Relaxed structures: Rb2Cu2Ti2PN3

In Rb2Cu2Ti2PN3, every Cu atom was replaced by Ag or Au. Each began in the structure of Rb2Cu2Ti2PN3, and the atoms and the lattice relaxed within its symmetry.

Rb2Cu2Ti2PN3 (Fmm2), unstable to distortion according to a learned potential, relaxed in PBEsol (GPAW):
{"group": "Fmm2", "cell": {"a": 7.332, "b": 7.345, "c": 13.583}, "sites": [["Cu", "8c", 0, 0.2428, 0.4997], ["N", "4a", 0, 0, 0.9476], ["N", "8b", 0.25, 0.25, 0.073], ["P", "4a", 0, 0, 0.4005], ["Rb", "8c", 0, 0.2146, 0.7396], ["Ti", "8d", 0.2349, 0, 0.0136]]}
